Relaxed point defects in HfS2 (P-3m1)

Each is one defect in a periodic cell, named by the atoms that it adds and removes. Nearby atoms may have rearranged, and its site needn't be the most stable one. Unless it was free, the lattice is the bulk crystal's, which may come from another functional.

One S vacancy (Hf24S47), relaxed in r2SCAN+rVV10:
71
Lattice="0 0 11.7603 10.8909 6.2878 0 -10.8909 6.2878 0" pbc="T T T"
Hf -3.693 6.349 0.009
Hf 3.693 6.349 0.009
Hf -1.836 9.347 0.009
Hf 1.836 9.347 0.009
Hf -5.361 9.456 0.009
Hf 5.361 9.456 0.009
S -3.588 2.156 1.387
S 3.588 2.156 1.387
S -1.846 5.173 1.387
S 1.846 5.173 1.387
S -5.49 5.266 1.446
S 5.49 5.266 1.446
S 0 8.333 1.446
S -1.742 11.534 1.387
S 1.742 11.534 1.387
S -3.63 8.384 1.497
S 3.63 8.384 1.497
S -1.814 1.049 4.399
S 1.814 1.049 4.399
S -3.635 4.194 4.413
S 0 4.19 4.399
S 3.635 4.194 4.413
S -5.446 7.339 4.412
S -1.818 7.334 4.412
S 1.818 7.334 4.412
S 5.446 7.339 4.412
S -3.627 10.478 4.412
S 0 10.475 4.413
S 3.627 10.478 4.412
Hf -1.816 3.145 5.846
Hf 1.816 3.145 5.846
Hf -7.262 6.288 5.844
Hf 0 6.287 5.844
Hf 7.262 6.288 5.844
Hf 0 12.574 5.846
Hf -5.447 3.145 5.854
Hf 5.447 3.145 5.854
Hf -3.632 6.289 5.854
Hf 3.632 6.289 5.854
Hf -1.815 9.43 5.854
Hf 1.815 9.43 5.854
S -3.626 2.095 7.289
S 0 2.096 7.283
S 3.626 2.095 7.289
S -9.077 5.245 7.289
S -5.452 5.244 7.289
S -1.812 5.236 7.289
S 1.812 5.236 7.289
S 5.452 5.244 7.289
S 9.077 5.245 7.289
S -3.63 8.384 7.295
S 0 8.376 7.289
S 3.63 8.384 7.295
S -3.761 4.267 10.199
S 3.761 4.267 10.199
S 0 10.329 10.199
S -1.821 7.316 10.309
S 1.821 7.316 10.309
S -5.46 7.351 10.309
S 5.46 7.351 10.309
S -3.61 10.485 10.309
S 3.61 10.485 10.309
S -1.741 1.091 10.36
S 1.741 1.091 10.36
S 0 4.106 10.36
Hf -2.074 3.293 11.536
Hf 2.074 3.293 11.536
Hf 0 12.277 11.536
Hf -7.291 6.305 11.757
Hf 0 6.253 11.757
Hf 7.291 6.305 11.757
